Relaxed structures from a DFT study of Al at the Σ7 (321)[-111] symmetric tilt grain boundary in fcc Cu

They can include metastable forms and reference structures, such as a clean host or a free molecule. Learned potentials proposed many of the starting structures, and made any amorphous part.

A slab (1 Al and 199 Cu atoms), relaxed in r2SCAN with the first 32 atoms held:
200
Lattice="8.2576 -3.8621 0 8.2576 7.7243 0 0 0 36.37" pbc="T T F"
Cu 4.974 -0.899 16.291
Cu 11.168 -0.899 16.291
Cu 9.103 2.963 16.291
Cu 15.297 2.963 16.291
Cu 6.921 -2.365 17.173
Cu 4.856 1.497 17.173
Cu 11.05 1.497 17.173
Cu 8.985 5.359 17.173
Cu 0.884 0.216 17.443
Cu 7.078 0.216 17.443
Cu 5.014 4.078 17.443
Cu 11.207 4.078 17.443
Cu 2.869 -1.207 17.562
Cu 9.063 -1.207 17.562
Cu 6.998 2.655 17.562
Cu 13.192 2.655 17.562
Cu 5.237 -0.889 18.631
Cu 11.431 -0.889 18.631
Cu 9.366 2.973 18.631
Cu 15.559 2.973 18.631
Cu 3.312 0.571 19.028
Cu 9.506 0.571 19.028
Cu 7.441 4.433 19.028
Cu 13.635 4.433 19.028
Cu 9.502 -2.153 19.629
Cu 7.438 1.709 19.629
Cu 13.631 1.709 19.629
Cu 11.566 5.571 19.629
Cu 7.442 -0.772 19.793
Cu 5.377 3.09 19.793
Cu 11.571 3.09 19.793
Cu 9.506 6.952 19.793
Cu 9.111 -2.84 6.508
Cu 7.047 1.022 6.508
Cu 13.24 1.022 6.508
Cu 11.176 4.884 6.508
Cu 2.885 -0.373 6.901
Cu 9.078 -0.373 6.901
Cu 7.014 3.489 6.901
Cu 13.207 3.489 6.901
Cu 4.949 -1.744 7.311
Cu 2.885 2.118 7.311
Cu 9.079 2.118 7.31
Cu 7.014 5.98 7.31
Cu 7.003 -3.138 7.755
Cu 4.938 0.724 7.755
Cu 11.131 0.724 7.755
Cu 9.067 4.587 7.755
Cu 6.989 -0.689 8.222
Cu 4.925 3.173 8.222
Cu 11.118 3.173 8.222
Cu 9.054 7.035 8.222
Cu 9.06 -2.031 8.763
Cu 6.996 1.832 8.763
Cu 13.189 1.832 8.763
Cu 11.124 5.693 8.763
Cu 2.885 0.461 9.226
Cu 9.078 0.461 9.226
Cu 7.014 4.323 9.226
Cu 13.207 4.323 9.226
Cu 4.955 -0.919 9.696
Cu 11.148 -0.918 9.696
Cu 9.084 2.944 9.696
Cu 15.277 2.944 9.695
Cu 7.016 -2.302 10.172
Cu 4.951 1.56 10.172
Cu 11.145 1.56 10.172
Cu 9.08 5.422 10.172
Cu 0.827 0.167 10.642
Cu 7.02 0.167 10.642
Cu 4.956 4.029 10.643
Cu 11.149 4.029 10.643
Cu 2.895 -1.208 11.13
Cu 9.088 -1.208 11.13
Cu 7.024 2.654 11.13
Cu 13.217 2.654 11.13
Cu 2.895 1.278 11.598
Cu 9.088 1.278 11.598
Cu 7.024 5.141 11.598
Cu 13.217 5.141 11.598
Cu 4.958 -0.093 12.081
Cu 11.152 -0.093 12.081
Cu 9.087 3.769 12.081
Cu 15.281 3.769 12.081
Cu 7.03 -1.477 12.573
Cu 4.966 2.385 12.573
Cu 11.159 2.385 12.573
Cu 9.095 6.247 12.573
Cu 9.089 -2.876 13.033
Cu 7.025 0.986 13.033
Cu 13.218 0.986 13.034
Cu 11.154 4.848 13.033
Cu 2.895 -0.372 13.523
Cu 9.089 -0.372 13.523
Cu 7.024 3.49 13.523
Cu 13.218 3.49 13.524
Cu 4.969 -1.743 13.963
Cu 2.905 2.119 13.963
Cu 9.098 2.119 13.963
Cu 7.034 5.982 13.963
Cu 7.026 -3.117 14.482
Cu 4.961 0.744 14.481
Cu 11.154 0.744 14.481
Cu 9.09 4.607 14.481
Cu 7.052 -0.683 15.02
Cu 4.987 3.179 15.02
Cu 11.18 3.179 15.02
Cu 9.116 7.041 15.02
Cu 9.081 -2.076 15.37
Cu 7.016 1.786 15.37
Cu 13.21 1.786 15.371
Cu 11.145 5.648 15.37
Cu 2.907 0.518 15.897
Cu 9.1 0.519 15.897
Cu 7.036 4.381 15.897
Cu 13.229 4.381 15.898
Cu 7.445 -3.175 20.476
Cu 5.38 0.688 20.476
Cu 11.574 0.687 20.478
Cu 9.508 4.549 20.478
Cu 5.397 -1.773 20.98
Cu 3.334 2.089 20.981
Cu 9.527 2.088 20.98
Cu 7.462 5.951 20.979
Cu 3.298 -0.411 21.388
Cu 9.492 -0.413 21.391
Cu 7.427 3.449 21.39
Cu 13.621 3.45 21.389
Cu 1.249 0.927 21.919
Cu 7.443 0.926 21.918
Cu 5.378 4.786 21.916
Cu 11.572 4.788 21.916
Cu 7.453 -1.521 22.344
Cu 5.388 2.339 22.349
Cu 11.581 2.34 22.348
Cu 9.517 6.204 22.349
Cu 5.371 -0.138 22.866
Cu 11.563 -0.14 22.868
Cu 9.499 3.721 22.866
Cu 15.692 3.721 22.866
Cu 3.314 1.235 23.337
Cu 9.507 1.233 23.335
Cu 7.442 5.095 23.333
Cu 13.637 5.096 23.335
Cu 3.308 -1.248 23.791
Cu 9.501 -1.249 23.797
Cu 7.436 2.612 23.795
Cu 13.63 2.612 23.792
Cu 1.246 0.124 24.292
Cu 7.44 0.123 24.292
Cu 5.376 3.985 24.289
Cu 11.569 3.987 24.286
Cu 7.441 -2.349 24.757
Cu 5.376 1.513 24.767
Cu 11.568 1.512 24.763
Cu 9.502 5.375 24.759
Cu 5.372 -0.976 25.242
Cu 3.31 2.885 25.249
Cu 9.502 2.886 25.243
Cu 7.437 6.746 25.245
Cu 3.308 0.393 25.726
Cu 9.5 0.394 25.728
Cu 7.437 4.258 25.723
Cu 13.629 4.258 25.721
Cu 9.497 -2.079 26.196
Cu 7.434 1.782 26.198
Cu 13.626 1.785 26.191
Cu 11.553 5.647 26.186
Cu 7.432 -0.699 26.688
Cu 5.375 3.171 26.681
Cu 11.564 3.17 26.674
Cu 9.496 7.031 26.68
Cu 7.426 -3.169 27.138
Cu 5.367 0.689 27.144
Cu 11.564 0.692 27.144
Cu 9.493 4.551 27.139
Cu 5.336 -1.803 27.599
Cu 3.288 2.055 27.609
Cu 9.479 2.06 27.605
Cu 7.412 5.923 27.612
Cu 3.271 -0.462 28.146
Cu 7.405 3.405 28.143
Cu 13.595 3.404 28.141
Cu 9.479 -0.46 28.153
Cu 1.225 0.945 28.628
Cu 7.415 0.963 28.632
Cu 5.357 4.824 28.618
Cu 11.545 4.815 28.609
Cu 11.56 2.35 29.065
Cu 5.365 2.354 29.067
Cu 9.492 6.198 29.062
Al 7.472 -1.489 29.207
Cu 5.349 -0.141 29.479
Cu 11.565 -0.139 29.467
Cu 9.491 3.712 29.467
Cu 15.684 3.709 29.484
Cu 9.527 1.247 29.866
Cu 3.329 1.256 29.866
Cu 7.46 5.103 29.87
Cu 13.652 5.11 29.874

A slab (1 Al and 199 Cu atoms), relaxed in r2SCAN with the first 32 atoms held:
200
Lattice="8.2576 -3.8621 0 8.2576 7.7243 0 0 0 36.37" pbc="T T F"
Cu 4.974 -0.899 16.291
Cu 11.168 -0.899 16.291
Cu 9.103 2.963 16.291
Cu 15.297 2.963 16.291
Cu 6.921 -2.365 17.173
Cu 4.856 1.497 17.173
Cu 11.05 1.497 17.173
Cu 8.985 5.359 17.173
Cu 0.884 0.216 17.443
Cu 7.078 0.216 17.443
Cu 5.014 4.078 17.443
Cu 11.207 4.078 17.443
Cu 2.869 -1.207 17.562
Cu 9.063 -1.207 17.562
Cu 6.998 2.655 17.562
Cu 13.192 2.655 17.562
Cu 5.237 -0.889 18.631
Cu 11.431 -0.889 18.631
Cu 9.366 2.973 18.631
Cu 15.559 2.973 18.631
Cu 3.312 0.571 19.028
Cu 9.506 0.571 19.028
Cu 7.441 4.433 19.028
Cu 13.635 4.433 19.028
Cu 9.502 -2.153 19.629
Cu 7.438 1.709 19.629
Cu 13.631 1.709 19.629
Cu 11.566 5.571 19.629
Cu 7.442 -0.772 19.793
Cu 5.377 3.09 19.793
Cu 11.571 3.09 19.793
Cu 9.506 6.952 19.793
Cu 9.119 -2.848 6.497
Cu 7.038 1.032 6.493
Cu 13.24 1.027 6.505
Cu 11.174 4.879 6.506
Al 9.085 -0.365 6.786
Cu 2.888 -0.381 6.899
Cu 7.013 3.501 6.899
Cu 13.207 3.489 6.902
Cu 4.948 -1.746 7.311
Cu 2.894 2.117 7.279
Cu 9.079 2.126 7.287
Cu 7.017 5.989 7.305
Cu 7.004 -3.133 7.749
Cu 11.131 0.725 7.74
Cu 4.936 0.723 7.756
Cu 9.066 4.591 7.751
Cu 6.986 -0.687 8.22
Cu 4.929 3.171 8.215
Cu 11.119 3.172 8.224
Cu 9.056 7.035 8.225
Cu 9.052 -2.031 8.769
Cu 6.993 1.836 8.764
Cu 13.193 1.831 8.762
Cu 11.123 5.691 8.762
Cu 2.878 0.461 9.22
Cu 9.079 0.454 9.231
Cu 7.017 4.324 9.223
Cu 13.207 4.323 9.225
Cu 4.948 -0.92 9.696
Cu 11.146 -0.924 9.682
Cu 9.083 2.937 9.686
Cu 15.279 2.945 9.692
Cu 7.012 -2.303 10.174
Cu 4.949 1.558 10.169
Cu 11.145 1.558 10.166
Cu 9.081 5.418 10.174
Cu 0.826 0.162 10.647
Cu 7.018 0.167 10.639
Cu 4.954 4.026 10.637
Cu 11.149 4.027 10.643
Cu 2.892 -1.208 11.129
Cu 9.088 -1.21 11.137
Cu 7.023 2.654 11.13
Cu 13.216 2.654 11.129
Cu 2.894 1.279 11.595
Cu 9.088 1.281 11.604
Cu 7.022 5.141 11.595
Cu 13.216 5.141 11.599
Cu 4.958 -0.092 12.08
Cu 11.149 -0.094 12.072
Cu 9.087 3.767 12.078
Cu 15.28 3.768 12.081
Cu 7.031 -1.477 12.572
Cu 4.965 2.385 12.571
Cu 11.158 2.384 12.571
Cu 9.093 6.244 12.576
Cu 9.089 -2.878 13.034
Cu 7.025 0.986 13.032
Cu 13.217 0.986 13.031
Cu 11.153 4.849 13.033
Cu 2.894 -0.372 13.521
Cu 9.088 -0.372 13.527
Cu 7.024 3.49 13.523
Cu 13.217 3.489 13.523
Cu 4.97 -1.743 13.962
Cu 2.904 2.119 13.962
Cu 9.098 2.119 13.967
Cu 7.033 5.979 13.962
Cu 7.025 -3.118 14.481
Cu 4.96 0.744 14.479
Cu 11.153 0.742 14.476
Cu 9.09 4.604 14.479
Cu 7.052 -0.683 15.02
Cu 4.987 3.179 15.018
Cu 11.18 3.178 15.018
Cu 9.116 7.04 15.021
Cu 9.081 -2.077 15.371
Cu 7.015 1.786 15.37
Cu 13.209 1.785 15.37
Cu 11.145 5.648 15.371
Cu 2.907 0.519 15.898
Cu 9.1 0.52 15.901
Cu 7.036 4.381 15.898
Cu 13.229 4.381 15.898
Cu 7.445 -3.176 20.477
Cu 5.381 0.686 20.478
Cu 11.573 0.686 20.479
Cu 9.509 4.548 20.479
Cu 5.398 -1.774 20.98
Cu 3.333 2.088 20.981
Cu 9.526 2.088 20.981
Cu 7.462 5.95 20.98
Cu 3.298 -0.412 21.388
Cu 9.492 -0.412 21.389
Cu 7.427 3.45 21.389
Cu 13.621 3.45 21.388
Cu 1.25 0.926 21.916
Cu 7.443 0.925 21.916
Cu 5.379 4.787 21.916
Cu 11.572 4.787 21.916
Cu 7.452 -1.522 22.346
Cu 5.388 2.34 22.347
Cu 11.581 2.34 22.347
Cu 9.517 6.202 22.348
Cu 5.369 -0.141 22.867
Cu 11.563 -0.141 22.867
Cu 9.498 3.721 22.867
Cu 15.692 3.721 22.866
Cu 3.313 1.232 23.335
Cu 9.507 1.232 23.336
Cu 7.442 5.094 23.335
Cu 13.635 5.095 23.335
Cu 3.308 -1.251 23.792
Cu 9.501 -1.251 23.793
Cu 7.437 2.611 23.793
Cu 13.63 2.611 23.792
Cu 1.246 0.122 24.289
Cu 7.439 0.122 24.288
Cu 5.375 3.984 24.289
Cu 11.568 3.984 24.289
Cu 7.439 -2.351 24.762
Cu 5.375 1.511 24.762
Cu 11.568 1.511 24.762
Cu 9.503 5.373 24.763
Cu 5.372 -0.978 25.246
Cu 3.307 2.884 25.247
Cu 9.5 2.884 25.247
Cu 7.436 6.746 25.246
Cu 3.306 0.395 25.723
Cu 9.5 0.395 25.724
Cu 7.435 4.257 25.723
Cu 13.629 4.257 25.723
Cu 9.494 -2.077 26.192
Cu 7.43 1.785 26.191
Cu 13.623 1.785 26.191
Cu 11.559 5.647 26.191
Cu 7.435 -0.693 26.676
Cu 5.37 3.17 26.676
Cu 11.563 3.169 26.676
Cu 9.499 7.032 26.676
Cu 7.429 -3.172 27.14
Cu 5.364 0.689 27.141
Cu 11.557 0.689 27.141
Cu 9.493 4.552 27.141
Cu 5.345 -1.805 27.607
Cu 3.28 2.056 27.608
Cu 9.474 2.057 27.607
Cu 7.409 5.919 27.607
Cu 3.274 -0.462 28.144
Cu 9.467 -0.462 28.144
Cu 7.403 3.4 28.143
Cu 13.596 3.4 28.143
Cu 1.222 0.951 28.613
Cu 7.416 0.951 28.613
Cu 5.351 4.813 28.613
Cu 11.544 4.813 28.613
Cu 7.427 -1.518 29.061
Cu 5.363 2.344 29.061
Cu 11.557 2.344 29.061
Cu 9.492 6.206 29.061
Cu 5.36 -0.148 29.466
Cu 11.554 -0.148 29.466
Cu 9.49 3.714 29.466
Cu 15.683 3.715 29.465
Cu 3.331 1.246 29.863
Cu 9.524 1.245 29.863
Cu 7.459 5.108 29.861
Cu 13.653 5.108 29.862

A slab (1 Al and 199 Cu atoms), relaxed in r2SCAN with the first 32 atoms held:
200
Lattice="8.2576 -3.8621 0 8.2576 7.7243 0 0 0 36.37" pbc="T T F"
Cu 4.974 -0.899 16.291
Cu 11.168 -0.899 16.291
Cu 9.103 2.963 16.291
Cu 15.297 2.963 16.291
Cu 6.921 -2.365 17.173
Cu 4.856 1.497 17.173
Cu 11.05 1.497 17.173
Cu 8.985 5.359 17.173
Cu 0.884 0.216 17.443
Cu 7.078 0.216 17.443
Cu 5.014 4.078 17.443
Cu 11.207 4.078 17.443
Cu 2.869 -1.207 17.562
Cu 9.063 -1.207 17.562
Cu 6.998 2.655 17.562
Cu 13.192 2.655 17.562
Cu 5.237 -0.889 18.631
Cu 11.431 -0.889 18.631
Cu 9.366 2.973 18.631
Cu 15.559 2.973 18.631
Cu 3.312 0.571 19.028
Cu 9.506 0.571 19.028
Cu 7.441 4.433 19.028
Cu 13.635 4.433 19.028
Cu 9.502 -2.153 19.629
Cu 7.438 1.709 19.629
Cu 13.631 1.709 19.629
Cu 11.566 5.571 19.629
Cu 7.442 -0.772 19.793
Cu 5.377 3.09 19.793
Cu 11.571 3.09 19.793
Cu 9.506 6.952 19.793
Cu 9.11 -2.842 6.503
Cu 7.047 1.02 6.502
Cu 13.24 1.019 6.502
Cu 11.175 4.882 6.502
Cu 2.885 -0.375 6.896
Cu 9.078 -0.375 6.896
Cu 7.015 3.487 6.896
Cu 13.207 3.487 6.895
Cu 4.95 -1.746 7.305
Cu 2.886 2.116 7.306
Cu 9.079 2.116 7.306
Cu 7.015 5.978 7.305
Cu 7.003 -3.14 7.75
Cu 4.938 0.722 7.75
Cu 9.067 4.584 7.749
Cu 11.132 0.723 7.751
Cu 6.99 -0.692 8.218
Cu 4.925 3.171 8.218
Cu 11.119 3.171 8.218
Cu 9.055 7.033 8.217
Cu 9.06 -2.033 8.76
Cu 6.996 1.829 8.759
Cu 13.189 1.829 8.759
Cu 11.125 5.691 8.759
Cu 2.886 0.459 9.222
Cu 9.079 0.459 9.223
Cu 7.014 4.321 9.223
Cu 13.208 4.321 9.222
Cu 4.956 -0.92 9.692
Cu 11.149 -0.92 9.693
Cu 9.084 2.941 9.693
Cu 15.278 2.942 9.692
Cu 7.016 -2.304 10.17
Cu 4.952 1.559 10.169
Cu 11.145 1.559 10.17
Cu 9.081 5.42 10.169
Cu 0.828 0.165 10.64
Cu 7.021 0.165 10.64
Cu 4.956 4.027 10.64
Cu 11.15 4.027 10.64
Cu 2.896 -1.21 11.127
Cu 9.089 -1.21 11.128
Cu 7.024 2.652 11.128
Cu 13.218 2.652 11.127
Cu 2.896 1.277 11.596
Cu 9.089 1.277 11.596
Cu 7.025 5.14 11.595
Cu 13.218 5.139 11.595
Cu 4.959 -0.095 12.078
Cu 11.152 -0.095 12.079
Cu 9.087 3.768 12.079
Cu 15.281 3.768 12.079
Cu 7.031 -1.478 12.572
Cu 4.966 2.384 12.572
Cu 11.16 2.383 12.572
Cu 9.095 6.245 12.571
Cu 9.09 -2.878 13.032
Cu 7.025 0.985 13.032
Cu 13.219 0.985 13.032
Cu 11.154 4.847 13.032
Cu 2.896 -0.374 13.522
Cu 9.089 -0.373 13.523
Cu 7.024 3.489 13.522
Cu 13.218 3.489 13.521
Cu 4.969 -1.744 13.962
Cu 2.905 2.118 13.962
Cu 9.098 2.119 13.962
Cu 7.035 5.981 13.962
Cu 7.026 -3.117 14.481
Cu 4.961 0.744 14.48
Cu 11.155 0.744 14.481
Cu 9.09 4.606 14.48
Cu 7.052 -0.683 15.02
Cu 4.987 3.178 15.02
Cu 11.181 3.178 15.019
Cu 9.117 7.041 15.02
Cu 9.081 -2.077 15.37
Cu 7.016 1.785 15.37
Cu 13.21 1.786 15.37
Cu 11.145 5.647 15.37
Cu 2.908 0.519 15.897
Cu 9.1 0.519 15.898
Cu 7.036 4.381 15.897
Cu 13.229 4.381 15.898
Cu 7.445 -3.174 20.477
Cu 5.38 0.687 20.476
Cu 11.573 0.688 20.478
Cu 9.509 4.548 20.476
Cu 5.399 -1.773 20.98
Cu 3.334 2.09 20.98
Cu 9.527 2.088 20.983
Cu 7.462 5.951 20.98
Cu 3.298 -0.412 21.388
Cu 9.492 -0.412 21.392
Cu 7.427 3.45 21.391
Cu 13.62 3.45 21.39
Cu 1.25 0.927 21.919
Cu 7.444 0.927 21.918
Cu 5.377 4.787 21.918
Cu 11.571 4.787 21.916
Cu 7.453 -1.521 22.349
Cu 5.388 2.341 22.347
Cu 9.516 6.202 22.347
Cu 11.58 2.34 22.351
Cu 5.371 -0.138 22.868
Cu 11.563 -0.139 22.87
Cu 9.498 3.721 22.867
Cu 15.691 3.722 22.866
Cu 3.314 1.235 23.336
Cu 9.506 1.233 23.344
Cu 7.442 5.096 23.334
Cu 13.635 5.096 23.334
Cu 3.308 -1.248 23.79
Cu 9.501 -1.247 23.8
Cu 7.437 2.612 23.8
Cu 13.629 2.612 23.793
Cu 1.244 0.124 24.287
Cu 7.441 0.125 24.294
Cu 5.376 3.986 24.292
Cu 11.568 3.986 24.288
Cu 7.439 -2.349 24.762
Cu 5.376 1.515 24.762
Cu 11.569 1.512 24.77
Cu 9.504 5.375 24.76
Cu 5.371 -0.976 25.246
Cu 9.502 2.885 25.25
Cu 7.435 6.747 25.244
Cu 3.307 2.885 25.251
Cu 3.301 0.397 25.721
Cu 9.502 0.394 25.742
Cu 7.437 4.258 25.725
Cu 13.63 4.261 25.719
Cu 9.489 -2.078 26.198
Cu 7.431 1.782 26.21
Cu 13.626 1.787 26.195
Cu 11.556 5.649 26.19
Cu 7.431 -0.692 26.688
Cu 5.367 3.173 26.681
Cu 11.57 3.174 26.679
Cu 9.495 7.029 26.673
Cu 7.428 -3.173 27.141
Cu 5.351 0.687 27.137
Cu 9.494 4.554 27.142
Cu 11.56 0.691 27.153
Cu 5.334 -1.807 27.611
Cu 3.271 2.058 27.609
Cu 9.488 2.066 27.618
Cu 7.413 5.922 27.611
Cu 3.258 -0.456 28.14
Cu 13.607 3.413 28.135
Cu 9.469 -0.474 28.182
Cu 7.4 3.414 28.152
Cu 1.208 0.941 28.616
Cu 5.358 4.825 28.619
Cu 11.54 4.823 28.618
Al 7.418 0.963 28.724
Cu 7.409 -1.541 29.081
Cu 5.35 2.347 29.076
Cu 11.59 2.366 29.068
Cu 9.488 6.206 29.07
Cu 5.322 -0.162 29.485
Cu 11.579 -0.14 29.473
Cu 9.492 3.716 29.477
Cu 15.674 3.704 29.478
Cu 3.304 1.256 29.867
Cu 9.599 1.259 29.891
Cu 7.46 5.11 29.877
Cu 13.635 5.091 29.88

A slab (1 Al and 200 Cu atoms), relaxed in r2SCAN with the first 32 atoms held:
201
Lattice="8.2576 -3.8621 0 8.2576 7.7243 0 0 0 36.37" pbc="T T F"
Cu 4.974 -0.899 16.291
Cu 11.168 -0.899 16.291
Cu 9.103 2.963 16.291
Cu 15.297 2.963 16.291
Cu 6.921 -2.365 17.173
Cu 4.856 1.497 17.173
Cu 11.05 1.497 17.173
Cu 8.985 5.359 17.173
Cu 0.884 0.216 17.443
Cu 7.078 0.216 17.443
Cu 5.014 4.078 17.443
Cu 11.207 4.078 17.443
Cu 2.869 -1.207 17.562
Cu 9.063 -1.207 17.562
Cu 6.998 2.655 17.562
Cu 13.192 2.655 17.562
Cu 5.237 -0.889 18.631
Cu 11.431 -0.889 18.631
Cu 9.366 2.973 18.631
Cu 15.559 2.973 18.631
Cu 3.312 0.571 19.028
Cu 9.506 0.571 19.028
Cu 7.441 4.433 19.028
Cu 13.635 4.433 19.028
Cu 9.502 -2.153 19.629
Cu 7.438 1.709 19.629
Cu 13.631 1.709 19.629
Cu 11.566 5.571 19.629
Cu 7.442 -0.772 19.793
Cu 5.377 3.09 19.793
Cu 11.571 3.09 19.793
Cu 9.506 6.952 19.793
Al 11.182 2.396 5.987
Cu 9.111 -2.841 6.5
Cu 7.04 1.026 6.497
Cu 13.22 1.03 6.456
Cu 11.193 4.852 6.477
Cu 13.239 3.5 6.838
Cu 2.881 -0.387 6.895
Cu 9.082 -0.366 6.876
Cu 7.002 3.491 6.896
Cu 4.956 -1.74 7.306
Cu 2.888 2.1 7.308
Cu 9.079 2.119 7.276
Cu 7.015 5.976 7.302
Cu 9.066 4.592 7.735
Cu 7.009 -3.137 7.751
Cu 4.937 0.719 7.75
Cu 11.127 0.686 7.764
Cu 7 -0.685 8.215
Cu 4.928 3.173 8.213
Cu 9.059 7.034 8.215
Cu 11.106 3.219 8.335
Cu 9.065 -2.024 8.753
Cu 6.993 1.828 8.758
Cu 13.195 1.833 8.763
Cu 11.132 5.706 8.76
Cu 2.888 0.458 9.224
Cu 9.07 0.457 9.233
Cu 7.01 4.319 9.211
Cu 13.214 4.321 9.209
Cu 4.96 -0.918 9.692
Cu 11.147 -0.928 9.699
Cu 9.062 2.938 9.707
Cu 15.278 2.944 9.683
Cu 7.018 -2.301 10.167
Cu 4.95 1.557 10.172
Cu 11.14 1.551 10.174
Cu 9.083 5.417 10.161
Cu 0.827 0.166 10.634
Cu 7.016 0.166 10.644
Cu 4.954 4.027 10.637
Cu 11.149 4.044 10.675
Cu 2.897 -1.205 11.134
Cu 9.085 -1.213 11.131
Cu 7.015 2.654 11.13
Cu 13.218 2.658 11.134
Cu 2.892 1.275 11.601
Cu 9.084 1.277 11.607
Cu 7.021 5.142 11.584
Cu 13.22 5.142 11.593
Cu 4.957 -0.093 12.083
Cu 11.15 -0.096 12.079
Cu 9.084 3.77 12.085
Cu 15.28 3.769 12.075
Cu 7.031 -1.478 12.573
Cu 4.963 2.383 12.574
Cu 11.158 2.383 12.57
Cu 9.095 6.246 12.567
Cu 9.088 -2.879 13.033
Cu 7.022 0.986 13.034
Cu 13.217 0.986 13.032
Cu 11.155 4.853 13.048
Cu 2.895 -0.374 13.526
Cu 9.088 -0.374 13.525
Cu 7.022 3.492 13.519
Cu 13.217 3.492 13.527
Cu 4.97 -1.744 13.962
Cu 2.903 2.118 13.962
Cu 9.096 2.119 13.965
Cu 7.032 5.981 13.956
Cu 7.025 -3.119 14.479
Cu 4.959 0.744 14.482
Cu 11.153 0.744 14.48
Cu 9.088 4.607 14.48
Cu 7.052 -0.684 15.021
Cu 4.987 3.179 15.021
Cu 11.18 3.178 15.017
Cu 9.114 7.041 15.018
Cu 9.08 -2.078 15.372
Cu 7.014 1.786 15.371
Cu 13.211 1.786 15.37
Cu 11.143 5.649 15.377
Cu 2.906 0.52 15.899
Cu 9.099 0.519 15.9
Cu 7.036 4.381 15.897
Cu 13.229 4.383 15.902
Cu 7.445 -3.176 20.478
Cu 5.381 0.687 20.477
Cu 11.573 0.686 20.478
Cu 9.509 4.548 20.479
Cu 5.398 -1.774 20.98
Cu 3.333 2.089 20.98
Cu 9.527 2.088 20.981
Cu 7.463 5.95 20.98
Cu 3.298 -0.412 21.387
Cu 9.491 -0.412 21.389
Cu 7.427 3.449 21.388
Cu 13.621 3.45 21.388
Cu 1.25 0.927 21.918
Cu 7.443 0.925 21.917
Cu 5.379 4.787 21.916
Cu 11.572 4.788 21.916
Cu 7.452 -1.522 22.347
Cu 5.388 2.34 22.347
Cu 11.581 2.34 22.347
Cu 9.516 6.203 22.347
Cu 5.37 -0.14 22.866
Cu 11.563 -0.141 22.867
Cu 9.498 3.721 22.867
Cu 15.692 3.721 22.867
Cu 3.314 1.232 23.334
Cu 9.506 1.232 23.336
Cu 7.442 5.094 23.335
Cu 13.636 5.094 23.336
Cu 3.308 -1.25 23.791
Cu 9.501 -1.25 23.793
Cu 7.437 2.611 23.793
Cu 13.63 2.612 23.792
Cu 1.246 0.123 24.289
Cu 7.439 0.122 24.289
Cu 5.375 3.985 24.289
Cu 11.568 3.984 24.288
Cu 7.439 -2.351 24.762
Cu 5.375 1.511 24.763
Cu 11.568 1.511 24.762
Cu 9.503 5.373 24.762
Cu 5.372 -0.978 25.246
Cu 3.308 2.884 25.246
Cu 9.501 2.884 25.247
Cu 7.436 6.746 25.246
Cu 3.307 0.394 25.722
Cu 9.5 0.395 25.724
Cu 7.436 4.257 25.723
Cu 13.629 4.256 25.723
Cu 9.494 -2.077 26.191
Cu 7.431 1.784 26.192
Cu 13.623 1.785 26.191
Cu 11.559 5.646 26.19
Cu 7.435 -0.693 26.676
Cu 5.371 3.17 26.676
Cu 11.563 3.169 26.675
Cu 9.499 7.032 26.676
Cu 7.429 -3.173 27.14
Cu 5.365 0.689 27.141
Cu 11.558 0.69 27.141
Cu 9.493 4.552 27.141
Cu 5.345 -1.806 27.606
Cu 3.281 2.057 27.606
Cu 9.474 2.057 27.608
Cu 7.41 5.919 27.607
Cu 3.274 -0.463 28.143
Cu 9.468 -0.463 28.144
Cu 7.404 3.4 28.143
Cu 13.596 3.399 28.143
Cu 1.223 0.95 28.613
Cu 7.416 0.95 28.613
Cu 5.352 4.813 28.612
Cu 11.545 4.813 28.612
Cu 7.428 -1.519 29.061
Cu 5.364 2.344 29.061
Cu 11.556 2.344 29.06
Cu 9.493 6.206 29.061
Cu 5.361 -0.148 29.465
Cu 11.554 -0.148 29.465
Cu 9.49 3.714 29.466
Cu 15.683 3.714 29.465
Cu 3.33 1.246 29.86
Cu 9.524 1.245 29.862
Cu 7.46 5.108 29.862
Cu 13.653 5.107 29.861
